Relaxed structures: Pm-3m LuMg(110) on Fm-3m MgO(100)

4 cells of LuMg(110) on 9 of MgO(100), with [1-1-2] along [011]; the film is strained by +3.6% and −2.3% in the plane and +0.1% along its normal. The learned potential PET-MAD placed the film on the substrate, for up to three pairs of terminations. DFT then relaxed up to 6 Å on each side of the interface, with the rest of the substrate held and the rest of the film rigid, and the same atoms of each slab alone.

The interface (20 Lu, 101 Mg and 81 O atoms), relaxed in r2SCAN+rVV10:
202
Lattice="-8.8772 0 0 -2.9591 -8.8772 0 0 0 43.2" pbc="T T F"
O -10.359 -7.398 6.693
O -7.4 -7.398 6.693
O -4.441 -7.398 6.693
Mg -8.88 -5.918 6.708
Mg -5.921 -5.918 6.708
Mg -2.962 -5.918 6.708
O -7.4 -4.439 6.693
O -4.441 -4.439 6.693
O -1.482 -4.439 6.693
Mg -8.88 -2.959 6.708
Mg -5.921 -2.959 6.708
Mg -2.962 -2.959 6.708
O -7.4 -1.48 6.693
O -4.441 -1.48 6.693
O -1.482 -1.48 6.693
Mg -5.921 0 6.708
Mg -2.962 0 6.708
Mg -0.003 0 6.708
Mg -10.359 -7.398 8.797
Mg -7.4 -7.398 8.797
Mg -4.441 -7.398 8.797
O -8.88 -5.919 8.816
O -5.921 -5.919 8.816
O -2.962 -5.919 8.816
Mg -7.4 -4.439 8.797
Mg -4.441 -4.439 8.797
Mg -1.482 -4.439 8.797
O -8.88 -2.96 8.816
O -5.921 -2.96 8.816
O -2.962 -2.96 8.816
Mg -7.4 -1.48 8.797
Mg -4.441 -1.48 8.797
Mg -1.482 -1.48 8.797
O -5.921 -0.001 8.816
O -2.962 -0.001 8.816
O -0.003 -0.001 8.816
O -10.358 -7.398 10.909
O -7.4 -7.398 10.909
O -4.44 -7.398 10.909
Mg -8.879 -5.918 10.891
Mg -5.92 -5.918 10.891
Mg -2.961 -5.918 10.891
O -7.4 -4.439 10.909
O -4.44 -4.439 10.909
O -1.481 -4.439 10.909
Mg -8.879 -2.959 10.891
Mg -5.92 -2.959 10.891
Mg -2.961 -2.959 10.891
O -7.4 -1.48 10.909
O -4.44 -1.48 10.909
O -1.481 -1.48 10.909
Mg -5.92 0 10.891
Mg -2.961 0 10.891
Mg -0.002 0 10.891
Mg -10.357 -7.398 12.991
Mg -7.398 -7.398 12.991
Mg -4.439 -7.398 12.991
O -8.877 -5.918 12.991
O -5.918 -5.918 12.991
O -2.959 -5.918 12.991
Mg -7.398 -4.439 12.991
Mg -4.439 -4.439 12.991
Mg -1.48 -4.439 12.991
O -8.877 -2.959 12.991
O -5.918 -2.959 12.991
O -2.959 -2.959 12.991
Mg -7.398 -1.48 12.991
Mg -4.439 -1.48 12.991
Mg -1.48 -1.48 12.991
O -5.918 0 12.991
O -2.959 0 12.991
O 0 0 12.991
O -10.357 -7.398 15.084
O -7.398 -7.398 15.084
O -4.439 -7.398 15.084
Mg -8.877 -5.918 15.084
Mg -5.918 -5.918 15.084
Mg -2.959 -5.918 15.084
O -7.398 -4.439 15.084
O -4.439 -4.439 15.084
O -1.48 -4.439 15.084
Mg -8.877 -2.959 15.084
Mg -5.918 -2.959 15.084
Mg -2.959 -2.959 15.084
O -7.398 -1.48 15.084
O -4.439 -1.48 15.084
O -1.48 -1.48 15.084
Mg -5.918 0 15.084
Mg -2.959 0 15.084
Mg 0 0 15.084
Mg -10.357 -7.398 17.176
Mg -7.398 -7.398 17.176
Mg -4.439 -7.398 17.176
O -8.877 -5.918 17.176
O -5.918 -5.918 17.176
O -2.959 -5.918 17.176
Mg -7.398 -4.439 17.176
Mg -4.439 -4.439 17.176
Mg -1.48 -4.439 17.176
O -8.877 -2.959 17.176
O -5.918 -2.959 17.176
O -2.959 -2.959 17.176
Mg -7.398 -1.48 17.176
Mg -4.439 -1.48 17.176
Mg -1.48 -1.48 17.176
O -5.918 0 17.176
O -2.959 0 17.176
O 0 0 17.176
O -10.361 -7.4 19.275
O -7.392 -7.396 19.275
O -4.437 -7.398 19.274
Mg -8.879 -5.918 19.274
Mg -5.913 -5.912 19.275
Mg -2.962 -5.916 19.271
O -7.394 -4.436 19.278
O -4.432 -4.436 19.28
O -1.489 -4.439 19.278
Mg -8.883 -2.96 19.276
Mg -5.911 -2.958 19.277
Mg -2.959 -2.959 19.278
O -7.4 -1.483 19.279
O -4.428 -1.479 19.279
O -1.484 -1.482 19.28
Mg -5.916 -0.002 19.274
Mg -2.955 -0.003 19.271
Mg -0.003 -0.006 19.276
O -2.984 -8.87 21.382
Mg -10.363 -7.408 21.363
Mg -7.388 -7.389 21.36
Mg -4.436 -7.398 21.35
O -8.895 -5.909 21.357
O -5.889 -5.926 21.38
O -2.969 -5.918 21.399
Mg -7.396 -4.43 21.368
Mg -4.439 -4.431 21.399
Mg -1.483 -4.444 21.369
O -8.907 -2.976 21.373
O -2.957 -2.96 21.433
O -5.886 -2.944 21.373
Mg -7.397 -1.49 21.369
Mg -4.432 -1.474 21.375
Mg -1.476 -1.487 21.399
O -5.9 -0.011 21.356
O -2.944 0 21.396
Mg -8.921 -8.828 23.448
O -10.374 -7.413 23.395
O -7.376 -7.387 23.389
O -7.417 -4.418 23.389
O -7.377 -1.508 23.395
Mg -5.915 -8.839 23.481
Mg -8.828 -5.976 23.451
Mg -2.958 -5.954 23.485
Mg -5.979 -5.841 23.529
O -4.426 -4.427 23.481
Mg -8.854 -2.968 23.504
Mg -5.936 -2.953 23.507
O -1.487 -1.49 23.481
Mg -8.812 -0.078 23.538
Mg -2.962 -2.953 23.593
O -10.351 -4.528 23.722
O -4.438 -1.387 23.705
O -4.437 -7.394 23.762
Mg -1.387 -1.649 25.944
Lu -4.444 -7.388 25.964
Lu -10.277 -4.794 25.968
Mg -4.538 -4.232 25.956
Lu -4.508 -1.072 25.983
Mg -10.269 -8.256 26.25
Mg -7.465 -6.434 26.275
Lu -7.39 -2.887 26.388
Mg -5.951 -8.466 28.6
Mg -2.922 -6.256 28.583
Lu -2.956 -2.924 28.558
Lu -5.914 -5.12 28.671
Lu -8.871 -0.718 28.659
Lu -8.874 -7.362 28.805
Mg -8.892 -4.077 28.787
Mg -5.888 -1.766 28.8
Mg -10.354 -8.467 31.304
Lu -4.436 -7.357 31.304
Mg -7.395 -6.248 31.304
Lu -10.354 -5.138 31.304
Mg -4.436 -4.028 31.304
Lu -7.395 -2.919 31.304
Mg -1.477 -1.809 31.304
Lu -4.436 -0.699 31.304
Mg -5.912 -8.472 33.831
Mg -2.953 -6.253 33.831
Mg -8.871 -4.034 33.831
Mg -5.912 -1.814 33.831
Lu -8.873 -7.363 33.966
Lu -5.914 -5.144 33.966
Lu -2.955 -2.925 33.966
Lu -8.873 -0.705 33.966
Lu -4.429 -7.362 36.344
Lu -10.348 -5.143 36.344
Lu -7.388 -2.924 36.344
Lu -4.429 -0.705 36.344
Mg -10.348 -8.472 36.576
Mg -7.389 -6.252 36.576
Mg -4.429 -4.033 36.576
Mg -1.47 -1.814 36.576

The strained slab of Pm-3m LuMg(110) alone (20 Lu and 20 Mg atoms), relaxed in r2SCAN+rVV10:
40
Lattice="-8.8772 0 0 -2.9591 -8.8772 0 0 0 24" pbc="T T F"
Mg -10.338 -8.48 6.653
Mg -7.379 -6.261 6.653
Mg -4.42 -4.042 6.653
Mg -1.461 -1.822 6.653
Lu -4.42 -7.371 6.95
Lu -10.338 -5.152 6.95
Lu -7.379 -2.932 6.95
Lu -4.42 -0.713 6.95
Lu -8.859 -7.37 9.297
Lu -5.9 -5.151 9.297
Lu -2.941 -2.931 9.297
Lu -8.859 -0.712 9.297
Mg -5.901 -8.48 9.466
Mg -2.942 -6.261 9.466
Mg -8.86 -4.041 9.466
Mg -5.901 -1.822 9.466
Mg -10.343 -8.476 12
Lu -4.425 -7.366 12
Mg -7.384 -6.256 12
Lu -10.343 -5.147 12
Mg -4.425 -4.037 12
Lu -7.384 -2.927 12
Mg -1.466 -1.818 12
Lu -4.425 -0.708 12
Mg -5.901 -8.481 14.527
Mg -2.941 -6.262 14.527
Mg -8.86 -4.042 14.527
Mg -5.901 -1.823 14.527
Lu -8.862 -7.372 14.662
Lu -5.903 -5.153 14.662
Lu -2.944 -2.933 14.662
Lu -8.862 -0.714 14.662
Lu -4.418 -7.371 17.041
Lu -10.336 -5.152 17.041
Lu -7.377 -2.932 17.041
Lu -4.418 -0.713 17.041
Mg -10.336 -8.48 17.273
Mg -7.378 -6.261 17.273
Mg -4.418 -4.042 17.273
Mg -1.459 -1.822 17.273
